Relaxed surfaces of Er4P3I (P63/mmc)

Miller indices refer to the conventional cell with roughly a = 4.0 Å, c = 27.4 Å. A slab's termination, or an adsorbate's site, needn't be the most stable one. Unless it was free, the lattice is the bulk crystal's, which may come from another functional.

A (0001) slab (8 Er, 2 I and 6 P atoms), relaxed in r2SCAN with the first 10 atoms held:
16
Lattice="4.0035 0 0 -2.0018 3.4672 0 0 0 40.2748" pbc="T T F"
Er 2.002 1.156 12.922
P 0 0 14.459
Er 0 2.311 15.997
P 2.002 1.156 17.652
Er 0 0 18.996
I 0 2.311 21.279
Er 0 0 23.561
P 2.002 1.156 24.906
Er 0 2.311 26.56
P 0 0 28.098
I 2.002 1.156 7.758
Er 0 0 9.822
P 0 2.311 11.245
Er 2.002 1.156 29.617
P 0 2.311 31.314
Er 0 0 32.716

A (10-13) slab (32 Er, 8 I and 24 P atoms), relaxed in r2SCAN with the first 41 atoms held:
64
Lattice="4.0035 0 0 2.0018 29.1932 0 0 0 31.4826" pbc="T T F"
P 4.004 6.466 11.899
I 2.002 17.056 12.226
P 4.004 20.857 12.438
Er 2.002 4.798 12.499
Er 4.004 14.512 12.493
P 2.002 24.252 12.496
P 4.004 27.646 12.554
I 4.004 2.254 12.766
P 2.002 12.844 13.094
Er 4.004 10.886 13.584
P 2.002 9.038 14.116
Er 4.004 18.777 14.119
Er 2.002 21.992 14.108
Er 4.004 25.277 14.124
Er 2.002 28.491 14.113
Er 4.004 7.189 14.648
P 2.002 5.231 15.138
I 4.004 15.821 15.466
Er 4.004 3.563 15.739
Er 2.002 13.277 15.732
P 2.002 19.622 15.678
P 4.004 23.016 15.736
P 2.002 26.411 15.793
I 2.002 1.019 16.006
P 4.004 11.609 16.333
Er 2.002 9.651 16.823
Er 4.004 20.756 17.348
P 4.004 7.802 17.355
Er 2.002 17.542 17.359
Er 2.002 24.041 17.363
Er 4.004 27.256 17.352
Er 2.002 5.954 17.888
P 4.004 3.996 18.378
I 2.002 14.586 18.705
P 4.004 18.386 18.918
Er 2.002 2.328 18.979
Er 4.004 12.041 18.972
P 2.002 21.781 18.975
P 4.004 25.176 19.033
I 2.002 28.976 19.245
P 2.002 10.373 19.573
Er 4.004 21.156 8.047
I 4.004 18.138 8.824
P 2.002 22.349 9.179
Er 2.002 15.6 9.58
P 4.004 13.917 9.724
Er 2.002 12.079 10.53
P 4.004 10.185 10.814
Er 2.002 20.028 10.769
Er 4.004 23.167 11.04
Er 2.002 8.433 11.517
Er 4.004 8.398 19.956
Er 2.002 19.588 20.454
Er 4.004 22.853 20.577
Er 2.002 26.082 20.615
P 2.002 6.643 20.662
Er 4.004 4.741 20.95
P 2.002 2.887 21.757
Er 4.004 1.198 21.893
P 4.004 20.443 22.198
P 2.002 23.983 22.216
I 4.004 27.773 22.637
Er 2.002 21.663 23.53
Er 4.004 24.53 23.944

A (10-11) slab (24 Er, 6 I and 18 P atoms), relaxed in r2SCAN with the first 27 atoms held:
48
Lattice="4.0035 0 0 2.0018 27.4968 0 0 0 29.6112" pbc="T T F"
Er 4.004 17.156 11.938
P 4.004 2.001 12.342
Er 2.002 10.984 12.319
Er 4.004 21.685 12.514
P 2.002 15.677 12.915
P 4.004 26.185 13.086
P 4.004 9.197 13.257
Er 2.002 3.189 13.658
P 2.002 22.873 13.83
Er 4.004 13.889 13.853
Er 2.002 7.718 14.234
Er 4.004 0.068 14.426
I 4.004 19.129 14.519
P 2.002 12.218 14.806
I 4.004 5.308 15.092
Er 4.004 24.368 15.185
Er 2.002 16.719 15.378
P 2.002 1.564 15.781
Er 4.004 10.547 15.758
Er 2.002 21.247 15.953
P 4.004 15.239 16.355
P 2.002 25.748 16.525
P 2.002 8.76 16.696
Er 4.004 2.752 17.097
Er 2.002 13.452 17.292
P 4.004 22.435 17.269
Er 4.004 7.28 17.673
I 4.004 19.856 7.531
Er 4.004 25.194 8.562
Er 2.002 17.609 8.862
Er 2.002 22.131 8.965
P 4.004 15.979 9.385
P 2.002 26.689 9.617
P 4.004 23.271 10.405
Er 2.002 14.359 10.577
Er 2.002 0.459 11.106
I 2.002 19.638 11.088
P 4.004 12.566 11.295
Er 2.002 24.769 11.751
Er 4.004 27.168 17.716
P 4.004 11.868 18.315
I 2.002 4.894 18.41
Er 2.002 10.078 19.037
P 4.004 1.006 19.29
Er 2.002 2.462 20.178
P 4.004 8.46 20.236
Er 2.002 6.813 20.716
I 4.004 4.45 21.94

A (10-12) slab (32 Er, 8 I and 24 P atoms), relaxed in r2SCAN:
64
Lattice="4.0035 0 0 0 28.1449 0 0 0 30.9613" pbc="T T F"
I 0 19.072 7.544
Er 2.002 16.784 8.658
P 0 15.134 9.031
Er 0 24.035 9.174
Er 2.002 21.036 9.301
P 0 0.641 9.984
Er 2.002 13.428 10.044
P 2.002 25.339 10.363
P 0 11.581 10.475
P 0 21.976 10.884
Er 2.002 1.631 11.188
I 2.002 18.431 11.186
Er 2.002 9.911 11.293
P 0 7.942 11.713
Er 0 15.994 11.699
Er 0 26.697 11.752
Er 2.002 23.368 12.354
Er 2.002 6.43 12.519
P 2.002 14.411 12.558
I 0 3.89 12.806
Er 0 20.227 12.87
Er 0 12.537 13.173
P 2.002 28.067 13.312
P 0 24.679 13.771
P 2.002 10.719 13.851
P 2.002 21.294 14.289
Er 0 8.913 14.479
I 0 17.516 14.622
Er 0 0.957 14.718
P 2.002 7.003 15.103
Er 2.002 15.069 15.128
Er 2.002 25.908 15.214
Er 0 22.693 15.748
Er 0 5.388 15.833
P 0 13.454 15.858
Er 2.002 19.5 16.243
I 2.002 2.941 16.339
Er 2.002 11.544 16.482
P 0 27.307 16.673
P 0 9.738 17.11
P 2.002 23.923 17.191
P 0 20.535 17.649
Er 2.002 7.92 17.788
Er 2.002 0.229 18.091
I 2.002 16.567 18.155
P 0 6.046 18.403
Er 0 14.027 18.443
Er 0 25.233 18.607
P 2.002 12.514 19.249
Er 2.002 21.905 19.209
Er 2.002 4.463 19.263
Er 0 10.546 19.668
I 0 2.026 19.776
Er 0 18.826 19.773
P 2.002 26.626 20.077
P 2.002 8.875 20.487
P 0 23.263 20.599
Er 0 7.029 20.917
P 2.002 19.816 20.977
Er 0 27.566 21.661
Er 2.002 24.567 21.788
P 2.002 5.323 21.93
Er 0 3.673 22.304
I 2.002 1.385 23.417

A (20-23) slab (56 Er, 14 I and 42 P atoms), relaxed in r2SCAN with the first 76 atoms held:
112
Lattice="4.0035 0 0 2.0018 55.5373 0 0 0 32.1653" pbc="T T F"
Er 2.002 13.825 11.9
P 2.002 26.145 11.895
Er 2.002 38.465 11.891
Er 4.004 44.648 11.894
Er 2.002 52.295 12.175
P 4.004 22.793 12.433
P 4.004 12.099 12.747
Er 2.002 30.602 12.745
P 4.004 36.623 12.717
Er 4.004 49.133 12.749
P 2.002 43.111 12.777
I 2.002 19.014 12.889
P 4.004 1.404 13.061
Er 4.004 27.439 13.319
Er 2.002 10.372 13.594
Er 4.004 16.555 13.597
Er 2.002 35.086 13.6
Er 4.004 41.269 13.603
P 4.004 53.589 13.598
Er 2.002 24.202 13.878
P 2.002 50.237 14.136
I 4.004 32.627 14.308
Er 2.002 2.508 14.448
P 4.004 8.53 14.42
P 2.002 39.543 14.45
P 2.002 15.018 14.48
Er 4.004 21.039 14.452
I 4.004 46.458 14.592
P 2.002 28.848 14.764
Er 2.002 54.883 15.022
Er 2.002 6.993 15.303
Er 4.004 13.176 15.305
P 4.004 25.496 15.301
Er 4.004 37.816 15.297
Er 2.002 43.999 15.3
Er 4.004 51.646 15.581
P 2.002 22.144 15.839
I 4.004 4.534 16.011
P 2.002 35.974 16.122
P 2.002 11.449 16.153
Er 4.004 29.952 16.151
P 4.004 42.462 16.183
Er 2.002 48.483 16.155
I 4.004 18.364 16.295
P 2.002 0.755 16.467
Er 2.002 26.79 16.725
Er 4.004 9.722 17
Er 2.002 15.906 17.002
Er 4.004 34.437 17.006
Er 2.002 40.62 17.008
P 2.002 52.94 17.004
Er 4.004 23.553 17.284
P 4.004 49.588 17.542
I 2.002 31.978 17.714
P 2.002 7.88 17.825
Er 4.004 1.859 17.854
P 4.004 14.369 17.886
Er 2.002 20.39 17.857
P 4.004 38.893 17.856
I 2.002 45.808 17.998
P 4.004 28.199 18.17
Er 4.004 54.234 18.427
Er 4.004 6.343 18.709
Er 2.002 12.527 18.711
P 2.002 24.847 18.707
Er 2.002 37.166 18.703
Er 4.004 43.35 18.705
Er 2.002 50.997 18.987
P 4.004 21.494 19.244
I 2.002 3.885 19.417
P 4.004 35.324 19.528
P 4.004 10.8 19.559
Er 2.002 29.303 19.557
P 2.002 41.813 19.589
P 4.004 0.106 19.873
Er 4.004 26.14 20.13
I 4.004 47.716 7.814
Er 4.004 22.333 8.034
Er 2.002 45.295 8.884
P 2.002 23.684 8.97
I 4.004 19.52 9.342
P 4.004 43.626 9.269
Er 2.002 49.589 9.672
Er 2.002 41.934 10.366
Er 2.002 17.17 10.532
P 4.004 51.011 10.631
Er 4.004 24.812 10.657
P 4.004 15.509 10.91
Er 2.002 21.675 10.943
P 4.004 40.102 10.96
I 2.002 47.075 11.307
P 4.004 29.587 11.562
Er 2.002 9.021 20.235
Er 4.004 39.93 20.313
Er 2.002 33.774 20.457
P 4.004 52.197 20.49
Er 2.002 22.951 20.562
I 4.004 31.249 21.12
P 4.004 7.352 21.345
P 2.002 38.326 21.318
Er 2.002 1.174 21.364
P 2.002 27.564 21.547
Er 2.002 53.65 21.625
Er 2.002 5.704 21.787
Er 4.004 36.5 21.935
P 4.004 24.103 22.139
I 4.004 3.361 22.945
Er 4.004 28.615 23.043
P 2.002 34.811 23.054
Er 2.002 25.543 23.27
Er 4.004 33.147 23.474
I 2.002 30.808 24.631

A (20-23) slab (56 Er, 14 I and 42 P atoms), relaxed in r2SCAN with the first 73 atoms held:
112
Lattice="4.0035 0 0 2.0018 55.5373 0 0 0 32.0252" pbc="T T F"
Er 2.002 24.202 12.035
P 2.002 50.237 12.293
Er 2.002 2.508 12.605
P 4.004 8.53 12.577
P 2.002 15.018 12.637
Er 4.004 21.039 12.609
P 2.002 39.543 12.607
I 4.004 46.458 12.749
P 2.002 28.848 12.921
Er 2.002 54.883 13.179
Er 2.002 6.993 13.46
Er 4.004 13.176 13.462
P 4.004 25.496 13.458
Er 4.004 37.816 13.454
Er 2.002 43.999 13.456
Er 4.004 51.646 13.738
P 2.002 22.144 13.996
I 4.004 4.534 14.168
P 2.002 11.449 14.31
Er 4.004 29.952 14.308
P 2.002 35.974 14.279
P 4.004 42.462 14.34
Er 2.002 48.483 14.311
I 4.004 18.364 14.452
P 2.002 0.755 14.624
Er 2.002 26.79 14.881
Er 4.004 9.722 15.157
Er 2.002 15.906 15.159
Er 4.004 34.437 15.163
Er 2.002 40.62 15.165
P 2.002 52.94 15.161
Er 4.004 23.553 15.441
P 4.004 49.588 15.699
I 2.002 31.978 15.871
Er 4.004 1.859 16.011
P 2.002 7.88 15.982
P 4.004 14.369 16.043
Er 2.002 20.39 16.014
P 4.004 38.893 16.013
I 2.002 45.808 16.155
P 4.004 28.199 16.327
Er 4.004 54.234 16.584
Er 4.004 6.343 16.866
Er 2.002 12.527 16.868
P 2.002 24.847 16.864
Er 2.002 37.166 16.86
Er 4.004 43.35 16.862
Er 2.002 50.997 17.144
P 4.004 21.494 17.401
I 2.002 3.885 17.574
P 4.004 10.8 17.716
Er 2.002 29.303 17.714
P 4.004 35.324 17.685
P 2.002 41.813 17.746
Er 4.004 47.834 17.717
I 2.002 17.715 17.857
P 4.004 0.106 18.03
Er 4.004 26.14 18.287
Er 2.002 9.073 18.563
Er 4.004 15.256 18.565
Er 2.002 33.787 18.569
Er 4.004 39.971 18.571
P 4.004 52.291 18.567
Er 2.002 22.903 18.847
P 2.002 48.938 19.104
I 4.004 31.329 19.276
Er 2.002 1.21 19.417
P 4.004 7.231 19.388
P 2.002 13.719 19.449
Er 4.004 19.741 19.42
P 2.002 38.244 19.418
P 2.002 27.55 19.732
Er 2.002 53.584 19.99
I 4.004 19.536 7.535
Er 2.002 17.197 8.691
Er 4.004 24.799 8.897
P 4.004 15.533 9.114
Er 2.002 21.72 9.131
I 2.002 46.976 9.219
P 2.002 26.24 10.028
Er 2.002 13.84 10.231
Er 4.004 44.633 10.38
Er 2.002 52.234 10.529
P 4.004 22.78 10.619
P 2.002 42.986 10.821
Er 4.004 49.152 10.785
P 4.004 12.018 10.85
I 2.002 19.091 11.047
P 4.004 1.477 11.425
Er 4.004 27.393 11.602
Er 4.004 16.571 11.711
P 4.004 53.544 11.712
Er 2.002 10.407 11.853
Er 4.004 41.321 11.927
Er 4.004 36.465 20.097
Er 4.004 11.847 20.17
Er 2.002 5.716 20.33
P 4.004 24.231 20.309
P 2.002 20.769 20.604
I 4.004 3.28 20.868
P 2.002 10.239 21.174
Er 4.004 28.669 21.19
P 2.002 34.801 21.205
Er 2.002 25.556 21.475
P 4.004 54.877 21.537
Er 4.004 33.15 21.647
Er 4.004 8.427 21.799
Er 4.004 0.761 22.497
I 2.002 30.81 22.805
P 2.002 6.742 22.933
Er 4.004 5.065 23.302
I 2.002 2.627 24.36

A (20-21) slab (48 Er, 12 I and 36 P atoms), relaxed in r2SCAN with the first 60 atoms held:
96
Lattice="4.0035 0 0 2.0018 54.6647 0 0 0 30.5624" pbc="T T F"
P 4.004 50.966 11.907
Er 4.004 17.699 12.109
P 2.002 37.281 12.195
Er 4.004 22.255 12.398
Er 2.002 42.002 12.495
P 4.004 26.783 12.686
I 2.002 47.273 12.83
Er 2.002 11.564 12.877
Er 4.004 31.31 12.974
P 2.002 16.284 13.177
Er 2.002 52.544 13.165
Er 4.004 35.866 13.263
P 4.004 2.6 13.465
P 2.002 23.523 13.637
P 4.004 40.394 13.551
Er 4.004 44.921 13.839
P 4.004 9.839 13.925
Er 2.002 28.244 13.937
Er 4.004 49.477 14.128
Er 4.004 14.559 14.225
I 2.002 33.515 14.272
P 4.004 54.005 14.416
I 4.004 19.83 14.56
Er 2.002 38.786 14.607
Er 2.002 3.868 14.704
Er 4.004 25.101 14.895
P 2.002 43.506 14.907
Er 2.002 8.424 14.993
P 4.004 29.822 15.195
P 2.002 12.951 15.281
P 2.002 50.746 15.367
Er 2.002 17.479 15.569
Er 4.004 0.801 15.667
P 4.004 37.061 15.655
Er 2.002 22.035 15.859
I 4.004 6.073 16.002
Er 4.004 41.782 15.955
P 2.002 26.563 16.146
Er 4.004 11.344 16.337
I 4.004 47.053 16.29
Er 2.002 31.09 16.434
P 4.004 16.064 16.637
Er 4.004 52.324 16.625
Er 2.002 35.646 16.724
P 2.002 2.38 16.925
P 2.002 40.174 17.011
P 4.004 23.303 17.097
Er 2.002 44.701 17.299
P 2.002 9.619 17.386
Er 4.004 28.024 17.397
Er 2.002 49.257 17.589
Er 2.002 14.339 17.686
I 4.004 33.295 17.732
P 2.002 53.785 17.876
Er 4.004 38.566 18.067
Er 4.004 3.648 18.164
Er 2.002 24.882 18.356
P 4.004 43.287 18.367
Er 4.004 8.204 18.454
P 2.002 29.602 18.656
I 4.004 20.255 7.676
Er 2.002 17.972 9.044
I 4.004 47.639 9.247
Er 2.002 22.352 9.31
Er 4.004 42.217 9.295
P 4.004 16.358 9.626
P 2.002 40.544 10.042
P 4.004 23.863 10.101
Er 2.002 45.127 10.269
Er 2.002 14.82 10.924
Er 2.002 49.557 10.946
I 2.002 20.036 11.224
Er 4.004 39.024 11.267
P 4.004 43.749 11.477
Er 2.002 25.283 11.587
P 4.004 13.08 11.757
P 2.002 30.153 11.924
P 4.004 12.825 18.807
P 4.004 50.446 18.867
Er 2.002 0.614 19.123
P 2.002 36.944 19.244
I 2.002 5.78 19.459
Er 2.002 11.081 19.637
P 4.004 26.265 19.697
Er 4.004 35.363 19.889
Er 4.004 30.844 20.007
Er 2.002 52.123 19.965
P 4.004 2.192 20.367
Er 2.002 27.844 20.647
P 4.004 9.541 20.928
I 2.002 33.201 21.313
P 4.004 53.488 21.36
Er 2.002 7.946 21.552
Er 2.002 3.415 21.735
Er 4.004 0.384 22.322
I 4.004 5.782 23.018

A (11-24) slab (48 Er, 12 I and 36 P atoms), relaxed in r2SCAN:
96
Lattice="6.9343 0 0 0 28.4282 0 0 0 27.4393" pbc="T T F"
Er 6.638 8.93 7.747
Er 0.296 23.144 7.747
P 4.36 10.006 7.96
P 2.574 24.22 7.96
I 5.75 6.115 8.679
I 1.184 20.329 8.679
Er 2.166 11.508 8.765
Er 4.768 25.722 8.765
P 6.904 13.069 8.911
P 0.031 27.283 8.911
Er 3.441 8.143 9.603
Er 3.493 22.357 9.603
Er 2.205 0.28 9.667
Er 4.729 14.494 9.667
P 4.424 1.961 9.76
P 2.511 16.175 9.76
P 1.075 9.396 9.972
P 5.859 23.61 9.972
Er 6.558 3.246 10.353
Er 5.732 11.034 10.442
Er 0.377 17.46 10.353
Er 1.202 25.248 10.442
I 2.201 5.421 10.674
I 4.733 19.635 10.674
P 3.451 12.507 10.881
P 3.484 26.721 10.881
Er 1.189 14.034 11.286
Er 5.745 28.248 11.286
Er 6.857 7.514 11.447
Er 0.077 21.728 11.447
P 1.048 1.448 11.763
P 5.886 15.662 11.763
P 4.558 8.855 11.864
P 2.376 23.07 11.864
Er 3.404 2.683 12.113
Er 3.531 16.897 12.113
Er 2.266 10.42 12.379
Er 4.669 24.634 12.379
I 5.661 4.847 12.782
P 6.933 11.959 12.767
I 1.274 19.061 12.782
P 0.001 26.173 12.767
Er 4.667 13.471 13.25
Er 2.267 27.685 13.25
Er 3.338 6.962 13.358
Er 3.596 21.177 13.358
P 4.535 0.844 13.671
P 2.399 15.058 13.671
P 1.068 8.296 13.769
P 5.867 22.51 13.769
Er 6.805 2.177 14.081
Er 0.129 16.391 14.081
Er 5.734 9.883 14.189
Er 1.2 24.097 14.189
I 2.193 4.293 14.657
P 3.468 11.395 14.672
I 4.741 18.507 14.657
P 3.466 25.609 14.672
Er 1.202 12.934 15.061
Er 5.733 27.148 15.061
Er 6.871 6.457 15.326
Er 0.063 20.671 15.326
P 1.091 0.284 15.576
P 5.843 14.498 15.576
P 4.515 7.692 15.677
P 2.419 21.906 15.677
Er 3.39 1.626 15.992
Er 3.544 15.84 15.992
Er 2.278 9.32 16.153
Er 4.657 23.534 16.153
P 0.017 10.847 16.558
P 6.918 25.061 16.558
I 5.668 3.719 16.766
I 1.266 17.933 16.766
Er 4.669 12.32 16.997
Er 2.265 26.534 16.997
Er 3.09 5.894 17.086
Er 3.844 20.108 17.086
P 2.392 13.958 17.468
P 4.542 28.172 17.468
P 0.957 7.178 17.679
P 5.978 21.393 17.679
Er 6.908 0.997 17.836
Er 5.672 8.86 17.773
Er 0.026 15.211 17.836
Er 1.262 23.074 17.773
P 3.498 10.285 18.528
P 3.436 24.499 18.528
Er 1.301 11.846 18.675
Er 5.633 26.06 18.675
I 2.283 3.025 18.76
I 4.651 17.239 18.76
P 6.041 13.348 19.479
P 0.893 27.562 19.479
Er 3.171 0.21 19.692
Er 3.764 14.424 19.692

A (11-22) slab (48 Er, 12 I and 36 P atoms), relaxed in r2SCAN:
96
Lattice="6.9343 0 0 0 27.5695 0 0 0 28.4809" pbc="T T F"
I 0.333 6.419 7.367
Er 0.349 22.726 7.772
P 2.618 23.836 7.816
P 0.071 27.002 8.34
Er 4.807 25.428 8.411
P 4.441 2.649 8.741
Er 2.26 0.933 8.869
Er 6.609 3.98 9.074
I 1.238 20.07 9.064
Er 6.586 8.293 9.673
P 4.42 9.668 9.722
Er 3.534 22.215 9.704
P 5.898 23.509 9.896
Er 1.243 25.189 10.136
P 0.039 12.876 10.24
Er 2.236 11.296 10.324
P 3.523 26.715 10.368
Er 5.788 0.705 10.542
P 2.569 16.081 10.658
P 1.098 2.404 10.76
Er 4.79 14.39 10.789
Er 3.452 3.662 10.987
Er 0.442 17.441 11.088
I 4.786 19.664 11.13
I 5.666 5.872 11.241
Er 3.44 8.064 11.593
Er 0.125 21.849 11.608
P 1.083 9.34 11.724
P 2.422 23.234 11.846
Er 5.775 11.042 11.987
Er 4.71 24.853 12.139
P 3.506 12.586 12.265
P 0.036 26.437 12.312
Er 1.241 14.158 12.451
Er 2.304 0.417 12.59
P 5.938 15.841 12.705
P 4.573 2.045 12.761
Er 3.583 17.117 12.891
Er 6.862 3.421 12.955
I 2.252 5.581 13.245
I 1.332 19.371 13.278
Er 6.855 7.742 13.553
Er 3.649 21.564 13.58
P 4.567 9.117 13.745
P 5.916 22.943 13.803
Er 2.298 10.728 14.031
Er 1.246 24.57 14.007
P 0.035 12.302 14.191
P 3.502 26.145 14.29
Er 5.766 0.15 14.45
Er 4.713 13.877 14.474
P 1.1 1.761 14.736
P 2.449 15.505 14.677
Er 3.388 3.136 14.928
Er 0.182 16.884 14.901
I 5.719 5.297 15.236
I 4.799 19.076 15.203
Er 3.395 7.457 15.526
Er 0.116 21.331 15.59
P 1.106 8.833 15.72
P 2.47 22.607 15.776
Er 5.771 10.461 15.891
Er 4.708 24.289 16.03
P 3.503 12.011 16.169
P 0.039 25.862 16.216
Er 1.243 13.595 16.342
Er 2.308 27.405 16.493
P 5.889 15.213 16.635
P 4.55 1.538 16.757
Er 6.907 2.814 16.888
Er 3.592 16.598 16.873
I 2.199 5.006 17.24
I 1.319 18.784 17.351
Er 3.91 21.006 17.393
Er 6.92 7.216 17.494
P 4.565 8.474 17.721
Er 1.322 24.057 17.692
P 6.036 22.367 17.823
Er 2.321 10.173 17.939
P 0.056 11.733 18.113
P 3.506 25.571 18.241
Er 5.703 27.152 18.157
Er 4.71 13.259 18.345
P 2.431 14.938 18.585
P 0.953 1.21 18.759
Er 3.119 2.585 18.808
Er 0.067 16.232 18.777
Er 3.142 6.897 19.407
I 4.705 18.378 19.417
Er 5.727 9.945 19.612
P 0.973 8.229 19.74
P 3.538 11.446 20.141
Er 1.34 13.019 20.07
P 6.085 14.611 20.665
Er 3.816 15.722 20.709
I 3.8 4.459 21.114
